Relaxed structures: F-43m GaAs(110) on Pbam Ca2SnO4(101)

3 cells of GaAs(110) on 1 of Ca2SnO4(101), with [1-1-2] along [10-1]; the film is strained by −1.1% and −4.4% in the plane and +1.9% along its normal. The learned potential PET-MAD placed the film on the substrate, for up to three pairs of terminations. DFT then relaxed up to 6 Å on each side of the interface, with the rest of the substrate held and the rest of the film rigid, and the same atoms of each slab alone.

The interface (36 As, 26 Ca, 36 Ga, 52 O and 13 Sn atoms), relaxed in r2SCAN+rVV10:
163
Lattice="6.612 0 0 0 9.6804 0 0 0 56" pbc="T T F"
O 5.605 3.101 6.845
O 1.818 4.417 6.843
Ca 2.651 6.386 7.067
Ca 3.397 2.906 7.297
Sn 6.514 4.737 7.398
O 0.427 6.706 7.505
O 4.245 0.355 8.008
O 4.538 5.499 7.997
O 1.658 1.763 8.287
Ca 5.302 7.932 8.407
Ca 6 1.692 8.645
Sn 2.438 0.045 8.858
O 2.933 7.764 8.912
O 0.106 4.415 9.435
O 0.433 9.137 9.434
O 4.084 3.009 9.602
Ca 1.092 6.633 9.869
Sn 4.742 4.872 10.036
Ca 1.826 3.113 10.23
O 5.438 6.75 10.441
O 2.827 5.352 10.832
O 2.655 0.42 10.86
O 0.004 1.847 11.038
Ca 3.619 7.895 11.292
Sn 0.641 9.668 11.49
Ca 4.364 1.798 11.629
O 1.336 7.797 11.872
O 5.097 4.365 12.106
O 5.326 9.205 12.236
O 2.471 2.97 12.493
Ca 6.111 6.599 12.683
Sn 3.155 4.84 12.882
Ca 0.199 3.082 13.081
O 3.838 6.711 13.27
O 0.983 0.475 13.527
O 1.212 5.316 13.657
O 4.97 1.871 13.914
Ca 1.997 7.922 14.103
Sn 5.653 0 14.302
Ca 2.697 1.759 14.501
O 6.336 7.81 14.691
O 3.482 4.365 14.947
O 3.711 9.205 15.077
O 0.856 2.97 15.334
Ca 4.495 6.599 15.524
Sn 1.54 4.84 15.722
Ca 5.196 3.082 15.921
O 2.223 6.711 16.111
O 5.98 0.475 16.367
O 6.209 5.316 16.498
O 3.355 1.871 16.754
Ca 0.382 7.922 16.944
Sn 4.038 0 17.143
Ca 1.082 1.759 17.342
O 4.721 7.81 17.531
O 1.867 4.365 17.788
O 2.096 9.205 17.918
O 5.853 2.97 18.175
Ca 2.88 6.599 18.364
Sn 6.536 4.84 18.563
Ca 3.58 3.082 18.762
O 0.608 6.711 18.952
O 4.365 0.475 19.208
O 4.596 5.301 19.356
O 1.752 1.885 19.588
Ca 5.344 7.901 19.8
Sn 2.434 0.003 19.946
Ca 6.075 1.795 20.179
O 3.073 7.81 20.38
O 0.279 4.344 20.62
O 0.436 9.259 20.581
O 4.262 2.959 21.049
Ca 1.276 6.528 21.197
Sn 4.956 4.838 21.424
Ca 2.007 3.059 21.593
O 5.608 6.715 21.794
O 2.646 0.473 22.013
O 3.051 5.382 22.261
O 0.151 1.854 22.554
Sn 0.652 9.569 22.59
Ca 3.656 7.924 22.709
Ca 4.373 1.613 23.078
O 1.405 7.822 23.124
O 5.435 9.218 23.34
O 5.368 4.426 23.45
O 2.736 2.997 23.769
Ca 6.25 6.726 24.056
Sn 3.422 4.826 24.274
Ca 0.593 3.037 24.429
O 3.904 6.806 24.849
O 1.454 5.033 24.952
As 2.864 0.59 26.116
Ga 3.109 7.76 26.309
As 5.066 4.016 26.457
As 0.703 7.532 26.584
Ga 0.752 5.176 26.704
Ga 4.832 1.643 26.903
Ga 1.972 1.441 28.343
As 1.866 3.91 28.481
As 4.115 7.176 28.492
As 6.275 0.756 28.605
Ga 4.113 4.769 28.591
Ga 6.354 8.015 28.671
As 2.954 0.727 30.513
Ga 3.054 7.978 30.541
Ga 5.203 1.562 30.626
As 5.185 3.96 30.601
Ga 0.841 4.718 30.557
As 0.813 7.146 30.634
As 6.292 0.719 32.614
Ga 1.926 1.528 32.614
As 1.884 3.945 32.614
Ga 4.13 4.755 32.614
As 4.088 7.172 32.614
Ga 6.334 7.981 32.614
As 2.986 0.719 34.648
Ga 5.232 1.528 34.648
As 5.19 3.945 34.648
Ga 0.824 4.755 34.648
As 0.782 7.172 34.648
Ga 3.028 7.981 34.648
As 6.292 0.719 36.683
Ga 1.926 1.528 36.683
As 1.884 3.945 36.683
Ga 4.13 4.755 36.683
As 4.088 7.172 36.683
Ga 6.334 7.981 36.683
As 2.986 0.719 38.718
Ga 5.232 1.528 38.718
As 5.19 3.945 38.718
Ga 0.824 4.755 38.718
As 0.782 7.172 38.718
Ga 3.028 7.981 38.718
As 6.292 0.719 40.753
Ga 1.926 1.528 40.753
As 1.884 3.945 40.753
Ga 4.13 4.755 40.753
As 4.088 7.172 40.753
Ga 6.334 7.981 40.753
As 2.986 0.719 42.788
Ga 5.232 1.528 42.788
As 5.19 3.945 42.788
Ga 0.824 4.755 42.788
As 0.782 7.172 42.788
Ga 3.028 7.981 42.788
As 6.272 0.735 44.842
Ga 1.915 1.54 44.798
As 1.864 3.962 44.842
Ga 4.119 4.767 44.798
As 4.068 7.188 44.842
Ga 6.323 7.994 44.798
As 2.985 0.714 46.823
As 5.189 3.941 46.823
As 0.781 7.168 46.823
Ga 5.244 1.514 46.952
Ga 0.836 4.741 46.952
Ga 3.04 7.968 46.952
Ga 1.578 1.762 48.465
Ga 3.782 4.988 48.465
Ga 5.986 8.215 48.465
As 6.107 0.828 49.163
As 1.699 4.055 49.163
As 3.903 7.282 49.163

The strained slab of F-43m GaAs(110) alone (36 As and 36 Ga atoms), relaxed in r2SCAN+rVV10:
72
Lattice="6.612 0 0 0 9.6804 0 0 0 36" pbc="T T F"
As 2.819 0.82 6.533
As 5.023 4.046 6.533
As 0.615 7.273 6.533
Ga 4.902 1.752 7.229
Ga 0.494 4.979 7.229
Ga 2.699 8.206 7.229
Ga 1.955 1.507 8.743
Ga 4.159 4.734 8.744
Ga 6.363 7.96 8.744
As 6.303 0.708 8.876
As 1.895 3.934 8.876
As 4.099 7.161 8.876
As 2.975 0.732 10.851
Ga 5.233 1.536 10.904
As 5.179 3.958 10.851
Ga 0.825 4.763 10.904
As 0.771 7.185 10.851
Ga 3.029 7.99 10.904
As 6.303 0.716 12.913
Ga 1.937 1.525 12.913
As 1.895 3.943 12.913
Ga 4.141 4.752 12.913
As 4.099 7.17 12.913
Ga 6.345 7.979 12.913
As 2.997 0.716 14.948
Ga 5.243 1.525 14.948
As 5.201 3.943 14.948
Ga 0.835 4.752 14.948
As 0.793 7.17 14.948
Ga 3.039 7.979 14.948
As 6.303 0.716 16.983
Ga 1.937 1.525 16.983
As 1.895 3.943 16.983
Ga 4.141 4.752 16.983
As 4.099 7.17 16.983
Ga 6.345 7.979 16.983
As 2.997 0.716 19.018
Ga 5.243 1.525 19.018
As 5.201 3.943 19.018
Ga 0.835 4.752 19.018
As 0.793 7.17 19.018
Ga 3.039 7.979 19.018
As 6.303 0.716 21.052
Ga 1.937 1.525 21.052
As 1.895 3.943 21.052
Ga 4.141 4.752 21.052
As 4.099 7.17 21.052
Ga 6.345 7.979 21.052
As 2.997 0.716 23.087
Ga 5.243 1.525 23.087
As 5.201 3.943 23.087
Ga 0.835 4.752 23.087
As 0.793 7.17 23.087
Ga 3.039 7.979 23.087
As 6.284 0.732 25.142
Ga 1.927 1.537 25.097
As 1.876 3.959 25.142
Ga 4.131 4.764 25.097
As 4.08 7.186 25.142
Ga 6.335 7.991 25.097
As 2.996 0.712 27.123
As 5.2 3.938 27.123
As 0.792 7.165 27.123
Ga 5.255 1.512 27.252
Ga 0.847 4.739 27.252
Ga 3.051 7.965 27.252
Ga 1.589 1.759 28.765
Ga 3.793 4.986 28.765
Ga 5.997 8.213 28.765
As 6.119 0.826 29.462
As 1.71 4.052 29.462
As 3.915 7.279 29.462
